Relaxed point defects in TeSeBe2 (Pna21)

Each is one defect in a periodic cell, named by the atoms that it adds and removes. Nearby atoms may have rearranged, and its site needn't be the most stable one. Unless it was free, the lattice is the bulk crystal's, which may come from another functional.

Sb in place of one Te atom (Be32SbSe16Te15, charge +1), relaxed in HSE06:
64
Lattice="-6.5799 -7.6022 6.2789 6.5799 -7.6022 6.2789 -6.5799 7.6022 6.2789" pbc="T T T"
Te -0.548 -0.893 3.102
Be -0.413 -4.71 5.339
Be -3.76 0.841 5.385
Be -0.644 -1.045 5.548
Be -4 -2.699 5.573
Te 0.566 -6.668 6.29
Te 3.923 -4.776 6.281
Se 0.451 -2.892 6.26
Se -6.114 -2.729 6.281
Se -2.774 -0.969 6.268
Te -6.007 0.967 6.282
Te -2.715 2.834 6.28
Se -6.046 4.758 6.291
Sb -5.607 -6.248 6.359
Te -2.995 -4.815 6.355
Be -2.818 -8.46 8.548
Be 0.463 -2.964 8.525
Be -6.125 -2.928 8.54
Be -2.834 -0.853 8.525
Be 3.769 -8.458 8.557
Be -6.118 4.677 8.557
Be 0.645 -6.552 8.724
Be 3.954 -4.863 8.719
Be -5.935 1.048 8.711
Be -2.642 2.757 8.706
Be -5.861 -6.488 8.75
Be -2.678 -4.866 8.793
Te -3.863 -10.468 9.416
Te 2.723 -10.465 9.433
Te -0.572 -8.534 9.413
Se 2.784 -6.652 9.409
Se -0.523 -4.756 9.405
Se -7.085 -4.736 9.441
Te -3.87 -2.853 9.429
Te -7.152 -0.931 9.417
Te -0.57 -0.933 9.419
Se -3.797 0.96 9.401
Se -7.098 2.851 9.411
Se -3.769 -6.666 9.494
Be -10.282 0.583 11.504
Be -0.404 -12.161 11.637
Be -3.749 0.877 11.642
Be -3.761 -6.766 11.722
Be -7.049 -4.652 11.68
Be -0.473 -4.663 11.662
Be -0.85 -1.429 11.712
Be -3.922 -10.406 11.844
Be -0.68 -8.59 11.84
Be -10.484 -2.793 11.823
Be -7.182 -1.081 11.838
Be -3.944 -2.773 11.853
Se -2.803 -8.587 12.543
Te -6.021 -6.668 12.573
Te -2.712 -4.743 12.568
Se -6.052 -2.854 12.562
Se -9.295 -1.036 12.557
Se -2.792 -0.939 12.563
Be -2.808 -8.489 14.775
Be -6.104 -2.934 14.809
Be -5.928 -6.519 15.003
Be -2.645 -4.842 14.994
Se -3.773 -6.677 15.625
Te -3.863 -10.477 15.677
Se -7.084 -4.733 15.675

Sb in place of one Te atom (Be32SbSe16Te15, atomic moments summing to 0.6 μB), relaxed in HSE06:
64
Lattice="-6.5799 -7.6022 6.2789 6.5799 -7.6022 6.2789 -6.5799 7.6022 6.2789" pbc="T T T"
Te -0.566 -0.936 3.148
Be -0.462 -4.668 5.387
Be -3.745 0.848 5.393
Be -3.934 -2.738 5.568
Be -0.633 -1.06 5.571
Te 0.584 -6.661 6.28
Sb -6.073 -6.62 6.329
Te -2.753 -4.756 6.284
Te 3.924 -4.773 6.278
Se 0.518 -2.872 6.273
Se -6.065 -2.804 6.275
Se -2.768 -0.963 6.278
Te -5.998 0.944 6.28
Te -2.709 2.86 6.276
Se -6.06 4.741 6.275
Be 3.771 -8.455 8.53
Be -2.831 -8.446 8.542
Be 0.465 -2.954 8.528
Be -6.114 -2.949 8.535
Be -2.813 -0.857 8.534
Be -6.115 4.659 8.534
Be 0.654 -6.55 8.717
Be -5.933 -6.536 8.717
Be -2.65 -4.859 8.725
Be 3.954 -4.854 8.72
Be -5.926 1.051 8.714
Be -2.637 2.755 8.708
Te -3.858 -10.469 9.418
Te 2.72 -10.46 9.414
Te -0.571 -8.534 9.41
Se -3.797 -6.646 9.432
Se 2.79 -6.646 9.416
Se -0.51 -4.761 9.414
Se -7.086 -4.745 9.442
Te -3.86 -2.861 9.417
Te -7.149 -0.934 9.415
Te -0.563 -0.946 9.412
Se -3.788 0.957 9.415
Se -7.089 2.843 9.416
Be -0.371 -12.222 11.634
Be -10.276 0.846 11.602
Be -3.749 -6.755 11.678
Be -0.458 -4.657 11.672
Be -7.037 -4.646 11.682
Be -3.729 0.843 11.67
Be -3.907 -10.371 11.847
Be -0.638 -8.631 11.846
Be -10.514 -2.766 11.847
Be -7.218 -1.041 11.845
Be -0.577 -1.049 11.846
Be -3.92 -2.747 11.85
Se -2.774 -8.57 12.555
Te -6 -6.667 12.554
Te -2.712 -4.742 12.554
Se -6.065 -2.827 12.552
Se -2.756 -0.958 12.552
Se -9.384 -0.947 12.555
Be -2.821 -8.467 14.806
Be -6.111 -2.938 14.8
Be -5.948 -6.553 14.985
Be -2.642 -4.842 14.985
Te -3.862 -10.474 15.69
Se -3.798 -6.648 15.67
Se -7.081 -4.742 15.673

Sb in place of one Te atom (Be32SbSe16Te15, charge -1), relaxed in HSE06:
64
Lattice="-6.5799 -7.6022 6.2789 6.5799 -7.6022 6.2789 -6.5799 7.6022 6.2789" pbc="T T T"
Te -0.572 -0.932 3.143
Be -0.47 -4.646 5.403
Be -3.753 0.851 5.394
Be -3.941 -2.763 5.584
Be -0.65 -1.049 5.566
Sb -6.008 -6.666 6.28
Te 0.576 -6.661 6.277
Te -2.712 -4.746 6.276
Te 3.869 -4.727 6.277
Se -6.077 -2.835 6.274
Se 0.51 -2.835 6.278
Se -2.784 -0.96 6.277
Te -6.004 0.938 6.279
Te -2.719 2.863 6.278
Se -6.073 4.753 6.275
Be 3.761 -8.461 8.529
Be -2.826 -8.447 8.529
Be -6.119 -2.955 8.527
Be 0.46 -2.939 8.533
Be -2.817 -0.858 8.535
Be -6.119 4.662 8.529
Be 0.651 -6.554 8.712
Be -5.929 -6.548 8.653
Be -2.642 -4.857 8.709
Be 3.945 -4.841 8.708
Be -5.928 1.049 8.718
Be -2.636 2.758 8.713
Te -3.865 -10.462 9.417
Te 2.715 -10.469 9.421
Te -0.57 -8.539 9.42
Se -3.792 -6.642 9.425
Se 2.786 -6.642 9.415
Se -7.09 -4.756 9.427
Se -0.503 -4.76 9.418
Te -3.865 -2.867 9.417
Te -7.148 -0.938 9.423
Te -0.574 -0.939 9.419
Se -3.793 0.959 9.421
Se -7.084 2.843 9.419
Be -0.431 -12.306 11.689
Be -3.748 -6.748 11.668
Be -7.049 -4.655 11.668
Be -0.457 -4.65 11.679
Be -10.391 0.846 11.686
Be -3.742 0.855 11.688
Be -3.938 -10.361 11.857
Be -0.639 -8.653 11.857
Be -10.52 -2.743 11.862
Be -3.939 -2.749 11.855
Be -7.228 -1.053 11.861
Be -0.62 -0.998 11.876
Se -2.778 -8.561 12.555
Te -6.003 -6.665 12.558
Te -2.713 -4.736 12.558
Se -6.07 -2.848 12.554
Se -9.347 -0.96 12.556
Se -2.789 -0.97 12.555
Be -2.822 -8.448 14.812
Be -6.119 -2.954 14.811
Be -5.933 -6.553 15
Be -2.642 -4.856 14.992
Te -3.865 -10.46 15.699
Se -3.79 -6.644 15.685
Se -7.091 -4.753 15.687
